Relaxed structures from a DFT study of an O vacancy near the interface of amorphous HfO2 on monolayer WS2

They can include metastable forms and reference structures, such as a clean host or a free molecule. Learned potentials proposed many of the starting structures, and made any amorphous part.

A periodic cell (H8Hf46O96S32W16), relaxed in r2SCAN+rVV10:
198
Lattice="12.6808 0 0 0 10.9819 0 0 0 19.6542" pbc="T T T"
S 10.981 1.738 1.445
S 10.972 7.198 1.442
S 9.389 9.974 1.442
S 12.576 9.964 1.425
S 1.477 1.738 1.46
S 4.622 1.746 1.486
S 7.787 1.73 1.457
S 3.057 4.487 1.51
S 6.213 4.463 1.49
S 9.389 4.45 1.478
S 12.57 4.465 1.459
S 1.477 7.215 1.464
S 4.622 7.235 1.499
S 7.788 7.213 1.467
S 3.062 9.976 1.47
S 6.214 9.982 1.494
W 3.042 0.822 3.042
W 6.214 0.823 3.043
W 9.393 0.818 3.001
W 12.559 0.809 3.002
W 1.461 3.559 3.045
W 7.805 3.552 3.039
W 10.982 3.553 3.032
W 6.215 6.304 3.041
W 9.383 6.293 3.016
W 12.565 6.3 3.017
W 1.467 9.05 3.014
W 10.986 9.048 2.986
W 7.807 9.052 3.025
W 4.636 3.563 3.065
W 3.049 6.315 3.063
W 4.636 9.061 3.051
S 10.961 7.222 4.546
S 1.433 1.72 4.582
S 4.627 1.728 4.62
S 7.817 1.716 4.584
S 10.971 1.71 4.575
S 3.045 4.476 4.63
S 6.232 4.479 4.616
S 9.395 4.471 4.598
S 12.553 4.482 4.599
S 1.451 7.229 4.6
S 4.646 7.232 4.612
S 7.811 7.223 4.59
S 3.034 9.971 4.603
S 6.232 9.971 4.612
S 9.41 9.962 4.558
S 12.561 9.957 4.555
H 11.348 7.29 6.834
H 9.461 10.73 6.861
O 3.493 6.629 7.245
O 2.373 1.721 7.328
H 8.406 2.143 7.259
O 12.143 2.647 7.293
O 12.16 7.4 7.347
O 7.931 2.974 7.438
H 6.863 5.476 7.365
O 11.835 10.555 7.415
O 9.319 0.318 7.631
O 1.439 4.742 7.641
O 5.145 3.893 7.791
O 7.618 5.88 7.82
O 4.282 9.495 7.77
O 10.791 5.163 7.961
O 1.851 9.52 8.001
O 5.063 0.879 8.118
Hf 3.471 4.857 8.125
Hf 3.104 0.185 8.228
Hf 11.149 1.266 8.255
Hf 1.092 2.822 8.365
O 7.673 8.968 8.396
Hf 12.574 9.12 8.415
Hf 12.567 5.671 8.618
Hf 3.204 7.936 8.644
Hf 6.244 2.525 8.693
Hf 9.116 4.378 8.662
Hf 5.975 10.039 8.684
O 1.18 7.29 9.194
O 7.322 0.64 9.343
O 9.922 2.652 9.293
O 0.328 1.271 9.44
O 5.425 7.871 9.418
O 10.58 8.677 9.431
Hf 7.351 7.145 9.453
Hf 9.052 10.149 9.518
O 2.839 3.373 9.557
O 7.358 3.987 9.742
O 3.591 5.965 9.758
O 0.171 4.048 9.89
O 9.113 6.048 9.942
O 10.613 0.341 10.009
O 2.903 0.178 10.22
O 0.397 9.612 10.351
O 11.964 6.342 10.579
O 5.516 10.326 10.559
O 5.61 2.419 10.659
O 3.075 8.29 10.785
O 8.358 8.479 10.829
Hf 10.204 7.411 10.971
O 6.593 6.238 11.127
Hf 0.926 0.472 11.201
Hf 0.81 7.859 11.213
Hf 4.63 6.794 11.292
Hf 9.987 1.793 11.366
O 8.562 10.858 11.368
Hf 6.642 0.862 11.462
Hf 2.972 3.744 11.502
O 10.555 3.665 11.64
Hf 6.745 4.134 11.641
O 8.028 2.4 11.81
Hf 12.252 4.562 11.806
O 4.735 4.662 11.822
Hf 3.868 10.05 11.759
O 1.653 5.185 11.985
O 1.874 2.12 12.156
O 11.648 8.259 12.152
O 11.965 0.862 12.275
O 5.219 8.558 12.436
O 1.95 10.16 12.49
O 4.793 0.563 12.776
Hf 8.215 9.311 12.815
O 8.236 4.709 12.996
O 9.271 7.352 12.96
O 3.727 6.635 13.14
O 1.429 7.709 13.059
O 7.167 10.952 13.332
O 9.751 1.542 13.395
O 11.941 5.96 13.413
O 6.235 2.992 13.515
O 12.512 3.445 13.498
O 9.949 9.739 13.528
O 3.061 3.807 13.757
Hf 2.016 5.948 14.036
Hf 11.169 0.302 14.123
Hf 8.442 2.947 14.138
Hf 11.05 7.846 14.111
Hf 1.46 2.469 14.246
O 5.999 5.877 14.152
Hf 5.032 7.7 14.31
Hf 8.037 6.225 14.367
O 7.169 8.29 14.407
Hf 1.607 9.335 14.397
Hf 5.805 0.813 14.566
Hf 4.915 4.166 14.643
O 12.26 9.486 14.587
O 1.783 0.434 14.752
O 3.592 9.107 14.822
Hf 11.566 4.679 15.069
O 9.946 6.057 15.131
O 1.013 4.538 15.342
O 12.46 1.634 15.393
O 4.591 2.197 15.396
O 10.139 3.227 15.354
O 1.565 7.411 15.38
O 7.461 1.717 15.501
O 7.748 4.453 15.479
O 3.569 5.71 15.489
O 10.178 0.469 15.832
O 5.668 10.26 15.776
O 9.874 8.64 15.877
O 11.975 6.703 16.054
O 2.197 2.484 16.256
O 5.24 7.749 16.344
O 7.84 6.851 16.477
Hf 7.083 8.795 16.624
O 5.317 4.296 16.688
O 1.628 9.565 16.654
Hf 1.214 0.621 16.789
Hf 3.893 9.415 16.885
Hf 11.16 2.049 17.003
O 11.768 4.118 17.085
Hf 10.168 7.025 17.06
Hf 0.812 7.661 17.194
O 8.06 10.453 17.168
Hf 4.159 2.29 17.332
Hf 1.162 3.934 17.326
Hf 7.235 4.986 17.325
Hf 10.219 10.121 17.369
O 12.035 0.021 17.463
O 3.266 0.406 17.491
Hf 7.728 1.483 17.479
Hf 3.784 5.902 17.457
O 1.541 5.879 17.846
O 3.083 7.813 17.826
O 11.606 8.288 17.934
O 5.823 1.482 18.04
O 0.39 2.185 18.033
O 7.901 3.359 18.111
O 3.187 3.959 18.109
O 9.72 1.202 18.185
O 9.173 5.611 18.227
O 8.944 8.426 18.24
O 5.662 9.272 18.197
O 5.662 6.029 18.476
H 9.554 4.832 18.649
H 5.875 10.096 18.66
H 5.805 6.86 18.949
H 8.812 8.169 19.16

A periodic cell (H16Hf92O191S64W32, charge +2), relaxed in HSE06+D3(BJ):
395
Lattice="12.6809 10.9819 0 -12.6808 10.9819 0 0 0 19.6542" pbc="T T T"
S -1.775 1.577 1.491
S 1.395 1.577 1.503
S -3.363 4.296 1.496
S -0.182 4.309 1.496
S 2.979 4.324 1.545
S -1.775 7.044 1.472
S -8.146 7.075 1.515
S -4.967 7.056 1.487
S 1.404 7.059 1.508
S 7.713 7.064 1.525
S -9.707 9.82 1.501
S -6.551 9.832 1.52
S -3.367 9.831 1.491
S -0.176 9.819 1.479
S 2.986 9.819 1.519
S 6.136 9.812 1.539
S 9.311 9.816 1.511
S 7.711 12.549 1.494
S -8.134 12.568 1.526
S -4.97 12.561 1.515
S -1.781 12.566 1.533
S 1.386 12.555 1.52
S 4.541 12.557 1.522
S -6.545 15.297 1.543
S -3.366 15.283 1.54
S -0.202 15.288 1.521
S 2.961 15.295 1.536
S 6.126 15.283 1.501
S -1.792 18.03 1.504
S 1.383 18.04 1.502
S -0.192 20.791 1.481
S 4.546 7.083 1.562
W -0.199 0.654 3.04
W -1.775 3.4 3.049
W -6.552 6.14 3.04
W -3.369 6.137 3.025
W -0.192 6.143 3.042
W -4.963 8.892 3.033
W -1.768 8.883 3.009
W 1.392 8.891 3.049
W 9.314 11.651 3.038
W 7.723 14.383 3.042
W -1.773 19.877 3.039
W 1.386 19.875 3.043
W 1.385 3.399 3.071
W 2.969 6.15 3.091
W 6.139 6.152 3.091
W -8.128 8.9 3.06
W 4.556 8.907 3.094
W 7.725 8.899 3.072
W -9.718 11.643 3.066
W -6.55 11.645 3.075
W -3.382 11.642 3.056
W -0.197 11.628 3.063
W 2.962 11.644 3.078
W 6.136 11.643 3.068
W -8.128 14.385 3.091
W -4.959 14.381 3.079
W -1.781 14.387 3.092
W 1.378 14.38 3.082
W 4.555 14.385 3.073
W -3.38 17.128 3.066
W -0.197 17.127 3.058
W 2.965 17.133 3.068
S -3.358 9.773 4.547
S -1.785 1.569 4.591
S 1.362 1.561 4.602
S -3.367 4.318 4.589
S -0.204 4.325 4.606
S 2.964 4.315 4.642
S -8.117 7.065 4.603
S -4.956 7.056 4.572
S -1.793 7.06 4.564
S 1.374 7.066 4.614
S 4.557 7.072 4.643
S 7.732 7.075 4.624
S -9.719 9.806 4.606
S -6.534 9.801 4.612
S -0.198 9.781 4.578
S 2.954 9.812 4.626
S 6.152 9.822 4.637
S 9.329 9.819 4.592
S -8.139 12.548 4.632
S -4.962 12.548 4.624
S -1.803 12.531 4.622
S 1.366 12.545 4.617
S 4.553 12.559 4.627
S 7.732 12.559 4.592
S -6.539 15.3 4.633
S -3.375 15.305 4.634
S -0.196 15.315 4.629
S 2.974 15.305 4.628
S 6.151 15.305 4.604
S -1.794 18.051 4.584
S 1.385 18.053 4.608
S -0.191 20.787 4.585
H -3.616 10.207 6.652
H -1.227 7.523 6.839
H 9.417 10.886 6.766
H -1.293 18.27 6.827
H -4.966 6.421 6.878
H 8.425 13.156 7.248
H -3.772 14.435 7.237
H -6.43 16.255 7.206
O -0.6 2.624 7.313
O -0.838 10.689 7.329
O -0.481 18.355 7.336
O 6.769 6.069 7.381
O -0.462 7.608 7.417
O -3.566 10.861 7.355
O 2.342 12.725 7.36
O -10.327 12.835 7.384
O -0.664 13.646 7.358
O 7.98 13.995 7.442
O 11.739 10.574 7.511
O 3.534 17.634 7.455
O 9.242 11.329 7.605
Hf -1.963 12.252 7.587
O 1.439 15.683 7.639
O 3.576 6.542 7.652
O 5.03 14.901 7.674
O 1.504 4.78 7.755
O -4.938 6.051 7.765
O -8.341 9.63 7.802
O 4.331 9.616 7.811
O -1.836 5.301 7.941
O -7.459 14.767 7.857
O -10.773 9.696 7.979
O -3.838 13.805 7.969
O 1.921 9.71 8.053
Hf -9.482 11.338 8.236
O 5.295 11.899 8.226
O -7.481 11.973 8.162
Hf 3.385 15.822 8.217
Hf 3.25 11.353 8.341
Hf 11.089 12.281 8.323
Hf 1.004 2.884 8.415
Hf 3.546 4.708 8.38
O -5.088 8.94 8.441
Hf 0.994 13.738 8.44
Hf -0.042 20.128 8.396
O 7.657 8.725 8.498
Hf -0.021 9.353 8.452
O -1.781 15.992 8.491
Hf -3.509 4.511 8.621
Hf -0.058 5.803 8.617
Hf 6.224 13.732 8.562
Hf 3.206 8.118 8.674
Hf -6.116 13.551 8.675
Hf 0.023 16.745 8.686
Hf 3.217 19.097 8.655
Hf 6.056 9.921 8.799
Hf -6.69 10.129 8.784
O 1.265 18.427 9.139
Hf 7.099 6.716 9.168
O 1.237 7.399 9.213
O -2.702 2.81 9.288
Hf 9.191 9.924 9.335
O -5.242 11.615 9.279
Hf -3.635 10.137 9.382
O -1.948 19.611 9.385
O 0.168 1.38 9.53
Hf -5.374 7.121 9.491
O -7.326 7.877 9.497
O 5.329 7.883 9.503
O -2.047 8.853 9.48
O -2.335 11.75 9.47
O 0.485 12.159 9.492
O 2.896 14.185 9.533
O 7.305 15.204 9.631
O -5.295 15.43 9.58
O -3.684 17.451 9.629
O 2.758 3.265 9.684
O 7.512 11.209 9.7
Hf -3.134 15.404 9.764
O 0.136 4.171 9.9
O -3.55 6.122 9.961
O 0.547 15.202 10.014
O 3.456 16.677 10.042
O 10.304 11.392 10.127
O 3.84 5.473 10.24
O -9.729 11.224 10.21
O 2.949 11.191 10.325
O 0.404 20.711 10.317
O 0.428 9.644 10.419
O -6.804 13.495 10.521
O 5.669 13.504 10.539
O -0.703 6.453 10.572
O 5.406 10.332 10.587
O -0.492 17.524 10.584
O -7.031 10.511 10.684
O -1.668 14.196 10.725
O -9.598 8.313 10.767
O 3.098 8.287 10.782
O -4.347 8.513 10.8
Hf -2.465 7.497 10.957
O -4.234 13.614 11.018
Hf -2.458 18.369 11.047
O 8.674 8.954 11.085
O -6.141 6.239 11.175
O 6.506 6.183 11.19
Hf 0.819 7.888 11.249
Hf 1.015 11.526 11.247
Hf -11.7 11.556 11.221
Hf 0.86 18.993 11.231
O -3.895 10.889 11.332
Hf 10.05 13.039 11.343
Hf 4.583 17.795 11.336
Hf 4.664 6.962 11.369
Hf 6.521 11.913 11.36
Hf -5.704 11.983 11.445
Hf -2.457 12.54 11.381
Hf 2.818 14.946 11.405
O 8.066 13.329 11.537
O -2.463 16.354 11.485
O -2.147 3.928 11.629
Hf 3.038 3.924 11.588
Hf -5.855 15.087 11.636
Hf 6.753 15.125 11.607
Hf -0.387 4.687 11.826
Hf -8.761 10.13 11.784
Hf -0.532 15.661 11.775
Hf 3.853 10.103 11.861
O 1.625 5.377 11.951
O 4.734 15.542 12.006
O 1.735 13.255 12.141
O 1.479 16.303 12.103
O 1.874 2.261 12.151
O -1.033 8.283 12.188
O -1.05 19.299 12.203
O -0.646 0.976 12.302
O -0.763 11.694 12.266
O -7.749 15.148 12.422
O -7.527 8.559 12.461
O -10.729 10.202 12.452
O 5.183 8.614 12.567
O 1.98 10.24 12.56
Hf -4.492 9.255 12.793
O 4.824 11.607 12.759
O -3.39 7.359 12.919
O -4.452 4.698 12.981
Hf 8.227 9.261 13.014
O -8.141 11.549 12.97
O 1.552 7.843 13.059
O 7.296 11.036 13.074
O -5.847 13.338 13.063
O -4.525 15.6 13.111
O 3.665 17.602 13.133
O -3.427 18.363 13.088
O 1.462 18.815 13.077
O 3.785 6.508 13.174
O -5.623 10.807 13.181
O -2.959 12.629 13.346
O 9.749 12.634 13.326
O -0.21 3.564 13.503
O 6.33 13.933 13.453
O -0.406 14.503 13.457
O -0.531 6.096 13.561
O -2.797 9.771 13.565
O 9.937 9.856 13.563
O 2.93 14.851 13.708
O -0.571 17.081 13.659
O 2.812 4.014 13.776
Hf 1.843 6.044 14.049
O -6.686 5.883 14.141
Hf -1.679 7.927 14.121
Hf 11.174 11.378 14.105
Hf 1.869 17.017 14.052
Hf -1.598 18.9 14.136
Hf 1.392 2.525 14.215
Hf -1.57 11.317 14.207
Hf 1.342 13.552 14.215
Hf 8.488 14.001 14.21
O 6.013 5.958 14.274
Hf -7.709 7.673 14.326
Hf -4.653 6.24 14.361
Hf 4.989 7.734 14.422
O -5.51 8.262 14.367
Hf 1.559 9.42 14.447
Hf -4.189 13.944 14.369
Hf 4.821 15.175 14.426
Hf 1.594 20.399 14.408
O 7.147 8.284 14.508
Hf -6.853 11.831 14.457
Hf 5.903 11.849 14.497
Hf -4.635 17.216 14.48
Hf 4.67 4.454 14.561
O -0.477 9.564 14.589
O -0.436 20.571 14.579
O -10.925 11.475 14.722
O 1.713 11.491 14.741
O -9.131 9.075 14.858
O 3.522 9.096 14.887
O -2.699 6.171 15.098
Hf -1.114 4.751 15.175
O -7.927 13.436 15.193
Hf -1.122 15.72 15.198
O -2.717 17.077 15.215
O 4.619 13.192 15.251
O 0.971 15.494 15.336
O -0.214 1.716 15.39
O -2.523 3.275 15.393
O 0.963 4.617 15.412
O 1.346 7.5 15.398
O -0.271 12.675 15.398
O 3.525 16.77 15.436
O 1.373 18.48 15.402
O -4.856 4.516 15.483
O 3.469 5.874 15.519
O 7.512 12.713 15.485
O -2.523 14.212 15.499
O 5.702 10.248 15.628
O -5.224 12.709 15.577
O -4.93 15.465 15.577
O -6.985 10.279 15.704
O 10.206 11.517 15.827
O -2.787 8.69 15.915
O 9.942 8.652 15.886
O -2.561 11.491 15.874
O 2.242 2.565 16.179
O 2.209 13.512 16.201
O -0.74 6.569 16.351
O -7.445 7.769 16.351
O -0.705 17.529 16.392
O -4.85 6.895 16.467
O 7.82 6.895 16.545
O 5.196 7.795 16.451
O 5.308 15.303 16.54
Hf -5.632 8.85 16.603
Hf 7.034 8.852 16.698
O -11.047 9.631 16.676
O 1.589 9.626 16.683
O -7.426 15.46 16.658
Hf -11.419 11.664 16.766
Hf 1.227 11.664 16.786
Hf -8.795 9.467 16.867
Hf 3.837 9.47 16.921
Hf -1.476 2.054 17.043
O -0.895 4.067 17.149
Hf -2.556 7.076 17.117
O 8.077 10.486 17.096
Hf -1.5 13.04 17.087
O -4.644 10.476 17.233
Hf 4.198 13.338 17.203
Hf -8.478 13.401 17.168
O -0.864 15.045 17.171
Hf -2.515 18.06 17.152
Hf 1.187 3.968 17.346
Hf -5.492 5.014 17.301
Hf 0.774 7.694 17.276
Hf 10.257 10.158 17.348
O -9.357 11.477 17.347
Hf 1.205 14.921 17.341
Hf 0.822 18.679 17.268
Hf -2.476 10.153 17.427
O 3.273 11.451 17.429
Hf -5.492 16.014 17.411
Hf 3.778 16.925 17.401
Hf 3.767 5.967 17.519
O -0.665 11.068 17.464
O 12.056 11.076 17.456
Hf 7.753 12.492 17.479
Hf -4.978 12.487 17.554
O 1.615 16.868 17.84
O 3.057 18.839 17.797
O 1.579 5.909 17.904
O 3.018 7.888 17.868
O 0.494 2.193 18.036
O -1.111 8.394 17.971
O -6.908 12.549 17.994
O 5.82 12.453 17.95
O -1.089 19.397 17.961
O 3.209 3.986 18.086
O 0.483 13.164 18.068
O 7.832 14.369 18.096
O 3.241 14.954 18.057
O -3.555 5.62 18.225
O -7.043 9.329 18.169
O 5.601 9.533 18.166
O -2.974 12.211 18.242
O 9.719 12.203 18.194
O -4.85 14.375 18.176
O -3.746 8.457 18.29
O 8.932 8.511 18.273
O -3.536 16.626 18.289
H 5.755 10.451 18.441
O 5.634 16.973 18.465
O 5.63 6.027 18.575
H -6.833 10.137 18.647
H -3.189 4.852 18.668
H -3.164 15.864 18.739
H -6.899 6.763 19.018
H -3.894 8.242 19.212
H 8.838 8.361 19.215
H 5.769 6.678 19.266

A periodic cell (H16Hf92O191S64W32, charge +1, net moment 1 μB), relaxed in HSE06+D3(BJ):
395
Lattice="12.6809 10.9819 0 -12.6808 10.9819 0 0 0 19.6542" pbc="T T T"
S 1.312 1.406 1.54
S -3.433 4.138 1.534
S -0.265 4.139 1.537
S -5.038 6.894 1.515
S -1.853 6.881 1.509
S 1.317 6.89 1.526
S 7.64 6.895 1.508
S -9.775 9.656 1.525
S -6.624 9.653 1.544
S -3.443 9.659 1.532
S -0.258 9.65 1.505
S 2.903 9.653 1.53
S 6.053 9.651 1.542
S 9.239 9.661 1.526
S -8.213 12.392 1.541
S -5.041 12.387 1.522
S -1.851 12.392 1.547
S 1.313 12.385 1.537
S 4.467 12.39 1.537
S 7.64 12.388 1.519
S 10.831 12.396 1.548
S -6.628 15.127 1.53
S -3.436 15.117 1.527
S -0.264 15.12 1.526
S 6.055 15.127 1.527
S -1.853 17.865 1.497
S 1.32 17.874 1.516
S 4.466 17.891 1.545
S -0.257 20.636 1.499
S 2.889 4.145 1.557
S 4.46 6.91 1.554
S 2.89 15.125 1.551
W -1.842 8.719 3.047
W -1.84 19.701 3.038
W -0.27 0.479 3.084
W -1.854 3.241 3.098
W 1.309 3.229 3.106
W -6.618 5.982 3.074
W -3.451 5.981 3.063
W -0.269 5.977 3.075
W 2.893 5.98 3.096
W 6.064 5.983 3.075
W -8.202 8.733 3.089
W -5.04 8.721 3.068
W 1.315 8.724 3.067
W 4.478 8.735 3.094
W 7.643 8.722 3.061
W -9.791 11.474 3.095
W -6.622 11.477 3.088
W -3.455 11.481 3.077
W -0.268 11.462 3.083
W 2.889 11.474 3.095
W 6.059 11.476 3.084
W 9.227 11.481 3.073
W -8.202 14.217 3.095
W -5.034 14.219 3.069
W -1.852 14.226 3.089
W 1.309 14.211 3.098
W 4.48 14.216 3.091
W 7.646 14.219 3.07
W -3.45 16.963 3.051
W -0.267 16.961 3.062
W 2.894 16.962 3.086
W 1.317 19.706 3.059
S 1.295 1.389 4.642
S -3.455 4.16 4.628
S -0.273 4.165 4.644
S -5.031 6.897 4.619
S -1.869 6.896 4.601
S 1.311 6.9 4.632
S 4.489 6.898 4.637
S 7.657 6.901 4.609
S -9.795 9.634 4.633
S -6.61 9.641 4.64
S -3.437 9.617 4.582
S -0.266 9.62 4.604
S 2.887 9.637 4.637
S 6.076 9.642 4.638
S 9.247 9.615 4.574
S -8.204 12.387 4.647
S -5.038 12.397 4.631
S -1.872 12.384 4.63
S 1.296 12.375 4.639
S 4.479 12.387 4.643
S 7.642 12.394 4.627
S 10.805 12.376 4.636
S -6.607 15.14 4.626
S -3.451 15.147 4.622
S 2.902 15.135 4.646
S 6.07 15.139 4.627
S -0.271 15.152 4.634
S -1.868 17.877 4.589
S 1.31 17.881 4.622
S 4.485 17.878 4.632
S -0.265 20.597 4.6
S 2.903 4.152 4.654
H 9.025 10.101 6.687
H -3.657 10.181 6.676
H -1.372 7.495 6.933
H -1.399 18.391 6.959
H -3.746 3.312 7.083
H -3.709 14.449 7.188
O 11.811 10.644 7.311
O -0.784 10.718 7.296
O 2.51 12.983 7.257
O -10.218 13.055 7.266
H -6.429 16.337 7.303
O -0.699 2.561 7.398
O 6.753 6.177 7.423
O -0.52 7.58 7.37
O -3.529 10.843 7.36
O 9.058 10.769 7.378
O -0.616 13.613 7.375
O -0.536 18.484 7.369
H 6.316 16.362 7.534
O 1.554 4.763 7.64
O -5.949 6.248 7.65
O 3.603 6.574 7.638
Hf -1.956 12.239 7.561
Hf 10.651 12.167 7.595
O 1.614 15.754 7.653
O 3.653 17.616 7.665
O 4.308 9.746 7.83
O -8.402 9.822 7.842
O -7.39 14.862 7.815
O 8.906 13.745 7.88
O -3.769 13.849 7.945
O 5.358 14.84 7.87
O -10.802 9.787 7.965
O 1.912 9.775 7.983
O -1.696 5.092 8.217
Hf 3.553 4.698 8.306
Hf -9.628 11.515 8.336
Hf 3.122 11.473 8.341
O 5.221 11.999 8.273
O -7.539 12.11 8.28
Hf 3.61 15.729 8.308
Hf 0.985 2.863 8.364
Hf -0.029 9.341 8.424
Hf 1.074 13.838 8.362
O -1.713 16.042 8.397
Hf -0.047 20.258 8.414
O -5.145 9.052 8.469
Hf 0.09 5.86 8.555
Hf -9.443 8.237 8.649
Hf 3.244 8.184 8.63
O 7.583 8.841 8.565
Hf 0.1 16.804 8.605
Hf 6.584 13.523 8.704
Hf -6.11 13.598 8.679
Hf 6 10.093 8.835
Hf -6.739 10.265 8.862
O 1.296 7.519 9.087
O 1.287 18.503 9.078
Hf 7.123 6.844 9.19
O 1.028 1.119 9.318
Hf -5.495 7.156 9.277
O -5.208 11.696 9.263
O 1.03 12.1 9.325
O -3.601 6.486 9.409
O -1.993 8.893 9.421
Hf 9.085 10.019 9.42
Hf -3.597 10.112 9.402
O 7.487 11.541 9.422
O -1.971 19.81 9.429
Hf -3.041 4.512 9.514
O 5.288 7.954 9.513
O 10.367 11.683 9.512
O -2.239 11.75 9.453
O -3.626 17.485 9.528
O 2.884 3.228 9.636
O -7.397 8.121 9.594
O 2.963 14.197 9.599
O -5.24 15.467 9.574
O 7.59 15.198 9.657
Hf -3.087 15.438 9.664
O 0.427 4.252 9.876
O 0.548 15.238 9.914
O 3.724 5.525 10.196
O 3.68 16.535 10.183
O -9.527 11.153 10.336
O -0.505 6.574 10.439
O 0.453 9.71 10.389
O 3.156 11.166 10.352
O 0.432 20.692 10.364
O -6.736 13.556 10.542
O -0.476 17.547 10.487
O -1.73 3.217 10.601
O 5.859 13.515 10.55
O -1.603 14.216 10.626
O 5.726 10.381 10.745
O 3.087 8.31 10.763
O -4.263 8.569 10.848
O -6.907 10.597 10.802
O 3.06 19.26 10.776
Hf -2.477 7.402 10.934
O -6.184 6.186 11.031
O 8.579 8.786 11.027
O -4.155 13.675 11.023
Hf -2.45 18.385 10.994
O 6.491 6.219 11.142
Hf 0.87 7.94 11.187
Hf -11.525 11.506 11.212
Hf 1.164 11.523 11.213
O 8.386 13.353 11.243
Hf 0.892 18.947 11.2
O -2.44 5.392 11.326
Hf 4.622 6.969 11.317
O -3.823 10.955 11.321
Hf -2.389 12.579 11.341
Hf 4.627 17.933 11.311
Hf -5.591 12.067 11.448
Hf 10.236 12.574 11.367
O -2.421 16.368 11.416
Hf 2.964 3.99 11.506
Hf 6.824 11.989 11.513
Hf 2.955 14.966 11.474
Hf -0.52 4.698 11.649
Hf 6.854 15.1 11.605
Hf -5.835 15.151 11.608
Hf -0.487 15.673 11.673
Hf 4.008 10.149 11.873
Hf -8.649 10.172 11.872
O 1.492 5.401 11.959
O 1.52 16.365 12.005
O 1.805 2.293 12.126
O -1.044 8.266 12.134
O 1.812 13.275 12.132
O -0.654 0.775 12.198
O -0.655 11.763 12.206
O -1.023 19.249 12.181
O -7.786 15.196 12.339
O 4.882 15.267 12.283
O -7.442 8.583 12.496
O -10.624 10.209 12.49
O 2.091 10.278 12.538
O 5.203 8.57 12.557
Hf -4.434 9.303 12.777
O 4.853 11.64 12.838
O -4.438 4.668 13.036
O -3.407 7.408 12.986
O 1.531 7.893 13.035
Hf 8.248 9.24 12.952
O 3.74 6.507 13.128
O -8.155 11.584 13.084
O -5.822 13.411 13.07
O -4.482 15.648 13.088
O 3.764 17.534 13.143
O -3.396 18.354 13.069
O 1.52 18.84 13.056
O -5.556 10.878 13.193
O 7.306 10.945 13.245
O 6.753 13.503 13.172
O -2.889 12.684 13.314
O -0.382 3.59 13.363
O 9.845 12.667 13.359
O -0.368 14.555 13.394
O -2.736 9.834 13.53
O 9.979 9.854 13.498
O 2.779 4.033 13.715
O -0.492 6.154 13.651
O 2.824 14.983 13.715
O -0.489 17.115 13.668
Hf 1.777 6.073 13.991
Hf 1.825 17.038 14.009
Hf -1.635 7.956 14.063
Hf -1.511 11.353 14.149
Hf -1.591 18.893 14.107
Hf 1.32 2.599 14.156
O -6.638 5.939 14.183
O 6.024 5.934 14.215
Hf 11.226 11.336 14.152
Hf 1.338 13.58 14.176
Hf -7.649 7.726 14.345
Hf -4.144 13.99 14.33
Hf 8.546 13.991 14.289
Hf -4.61 6.283 14.404
Hf 4.97 7.687 14.389
O -5.487 8.309 14.404
Hf 1.601 9.452 14.412
Hf 1.623 20.412 14.398
Hf 4.642 4.458 14.478
O 7.155 8.284 14.477
O -0.431 9.602 14.537
Hf -6.786 11.867 14.469
Hf 5.947 11.897 14.514
Hf 4.685 15.406 14.457
Hf -4.623 17.239 14.462
O -0.414 20.543 14.583
O -11.002 11.511 14.671
O 1.737 11.527 14.707
O -9.1 9.097 14.846
O 3.56 9.109 14.859
O -2.667 6.192 15.136
Hf -1.113 4.782 15.192
O 4.745 13.414 15.169
O -7.885 13.48 15.166
Hf -1.1 15.75 15.187
O -2.682 17.118 15.186
O 0.945 4.563 15.332
O 0.963 15.534 15.341
O -0.237 1.78 15.361
O 1.343 7.534 15.38
O -0.23 12.735 15.369
O 1.405 18.499 15.394
O -2.494 3.284 15.484
O -4.853 4.532 15.513
O 3.474 5.894 15.468
O -2.484 14.244 15.481
O 3.492 16.797 15.471
O -5.161 12.761 15.572
O 7.541 12.767 15.577
O -4.872 15.497 15.565
O -6.959 10.296 15.696
O 5.708 10.3 15.688
O -2.489 11.519 15.829
O 10.208 11.506 15.817
O -2.723 8.711 15.892
O 9.945 8.684 15.88
O 2.266 2.585 16.115
O 2.264 13.569 16.152
O -7.425 7.792 16.372
O 5.218 7.797 16.415
O -0.682 17.55 16.394
O -0.69 6.518 16.453
O -4.817 6.931 16.487
O 7.841 6.923 16.532
Hf -5.601 8.891 16.605
O 5.31 15.443 16.599
O -7.4 15.5 16.619
Hf 7.048 8.883 16.651
O -11.014 9.662 16.652
O 1.64 9.668 16.654
Hf -11.388 11.696 16.725
Hf 1.281 11.705 16.749
Hf -8.771 9.499 16.861
Hf 3.879 9.509 16.88
Hf -1.451 2.08 17.049
Hf -2.497 7.114 17.127
Hf -1.455 13.071 17.059
Hf -8.446 13.431 17.126
Hf 4.233 13.425 17.144
Hf -2.496 18.084 17.137
O -0.842 4.069 17.172
O -4.596 10.513 17.193
O 8.083 10.507 17.16
O -0.842 15.074 17.171
Hf 1.23 3.973 17.303
Hf -5.459 5.057 17.335
Hf 0.83 7.717 17.261
O -9.334 11.508 17.308
Hf 1.233 14.964 17.32
Hf 0.846 18.706 17.254
Hf -2.415 10.183 17.372
Hf 10.273 10.173 17.353
O -0.61 11.113 17.436
O 12.084 11.1 17.415
O 3.33 11.507 17.353
Hf -5.48 16.041 17.384
Hf 3.818 16.963 17.45
Hf 3.804 5.994 17.467
Hf -4.938 12.526 17.541
Hf 7.759 12.521 17.548
O 3.045 7.916 17.831
O 3.082 18.883 17.812
O 1.645 5.914 17.851
O -1.056 8.454 17.947
O 1.643 16.904 17.855
O -1.06 19.428 17.948
O 0.559 2.202 18.021
O 5.81 12.536 17.952
O -6.882 12.554 17.953
O 0.542 13.2 18.038
O 3.247 3.994 18.054
O 7.846 14.408 18.148
O 3.261 14.985 18.066
O -3.504 5.653 18.236
O -7.022 9.418 18.162
O 5.626 9.478 18.174
O 9.754 12.227 18.204
O -2.934 12.255 18.206
O -4.857 14.406 18.184
O -3.69 8.508 18.28
O 8.985 8.514 18.276
O -3.505 16.633 18.262
H 5.797 10.367 18.511
O 5.678 17.037 18.52
O 5.654 6.055 18.558
H -6.833 10.274 18.561
H -3.129 4.876 18.656
H -3.132 15.855 18.681
H -6.841 6.818 19.08
H 5.81 6.768 19.181
H -3.798 8.374 19.222
H 8.898 8.39 19.223
